Relaxed surfaces of Se2Ge (R-3m)

Miller indices refer to the conventional cell with roughly a = 3.6 Å, c = 18.3 Å. A slab's termination, or an adsorbate's site, needn't be the most stable one. Unless it was free, the lattice is the bulk crystal's, which may come from another functional.

A (0001) slab (2 Ge and 4 Se atoms), relaxed in r2SCAN+rVV10:
6
Lattice="3.5918 0 0 -1.7959 3.1106 0 0 0 23.1834" pbc="T T F"
Se 0 0 6.947
Ge 0 2.074 8.439
Se 1.796 1.037 9.933
Se 0 2.074 13.25
Ge 1.796 1.037 14.744
Se 0 0 16.236

A (10-17) slab (8 Ge and 16 Se atoms), relaxed in r2SCAN+rVV10:
24
Lattice="3.5918 0 0 -1.7959 9.6098 0 0 0 29.0663" pbc="T T F"
Se 0.539 9.201 6.939
Se -0.529 5.685 7.419
Ge 1.275 7.171 7.868
Se 0.071 1.979 8.93
Ge 1.885 0.254 9.377
Se 1.754 8.035 10.041
Se 1.859 4.371 10.979
Ge 0.072 2.611 11.417
Se 1.815 0.831 11.853
Se 0.046 6.696 13.074
Ge 1.845 4.93 13.481
Se 0.038 3.153 13.896
Se 1.834 9.01 15.153
Ge 0.05 7.234 15.569
Se 1.842 5.468 15.977
Se 1.816 1.723 17.197
Ge -1.723 9.554 17.632
Se 0.064 7.794 18.071
Se -0.041 4.13 19.009
Ge 1.886 2.3 19.672
Se 0.072 0.575 20.119
Ge -0.519 4.993 21.183
Se 1.269 6.479 21.632
Se 2.337 2.962 22.112

A (1 0 -1 10) slab (10 Ge and 20 Se atoms), relaxed in r2SCAN+rVV10:
30
Lattice="3.5918 0 0 0 12.1316 0 0 0 29.9088" pbc="T T F"
Se 0.496 7.26 6.953
Se 3.019 3.874 8.018
Ge 1.232 5.415 8.21
Se 1.829 9.944 8.512
Ge 0.052 8.325 9.249
Se 0.049 0.519 10.108
Se 1.715 6.632 10.207
Ge 1.835 10.998 10.85
Se 3.57 9.316 11.587
Se 1.801 3.178 11.754
Ge 0.017 1.516 12.477
Se 1.809 11.969 13.193
Se 3.586 5.824 13.404
Ge 1.795 4.157 14.122
Se 0.001 2.483 14.837
Se 1.784 8.478 15.042
Ge 3.582 6.805 15.757
Se 1.791 5.137 16.475
Se 3.568 11.124 16.686
Ge 1.768 9.446 17.402
Se 3.575 7.783 18.125
Se 1.807 1.645 18.292
Ge 3.542 12.095 19.029
Se 0.07 4.329 19.672
Se 1.736 10.442 19.771
Ge 1.733 2.636 20.63
Se 3.548 1.017 21.367
Ge 0.553 5.547 21.669
Se 2.358 7.087 21.861
Se 1.289 3.701 22.926

A (11-26) slab (10 Ge and 20 Se atoms), relaxed in r2SCAN+rVV10 with the first 12 atoms held:
30
Lattice="6.2212 0 0 2.0737 7.2505 0 0 0 28.7611" pbc="T T F"
Ge 5.184 4.581 11.63
Se 7.258 5.878 12.37
Se 6.221 2.395 12.451
Ge 2.074 3.692 13.19
Se 4.147 4.988 13.93
Se 3.111 1.506 14.011
Ge 5.184 2.802 14.75
Se 7.258 4.099 15.49
Se 6.221 0.616 15.571
Ge 2.074 1.912 16.31
Se 4.147 3.209 17.05
Se 5.184 6.977 17.131
Ge 2.256 7.12 6.936
Se 2.494 0.766 7.198
Se 2.848 4.904 7.806
Ge 5.433 6.807 8.958
Se 6.097 4.466 9.2
Se 5.471 0.6 9.275
Ge 2.113 5.482 10.072
Se 3.059 3.301 10.89
Se 4.14 6.894 10.955
Ge 5.198 1.059 17.833
Se 1.063 2.275 18.603
Se 2.077 6.004 18.602
Ge 2.043 0 19.453
Se 4.195 1.305 20.201
Se 5.016 5.013 20.303
Ge 6.924 6.268 20.545
Se 1.214 0.723 21.715
Se 2.134 6.107 22.414
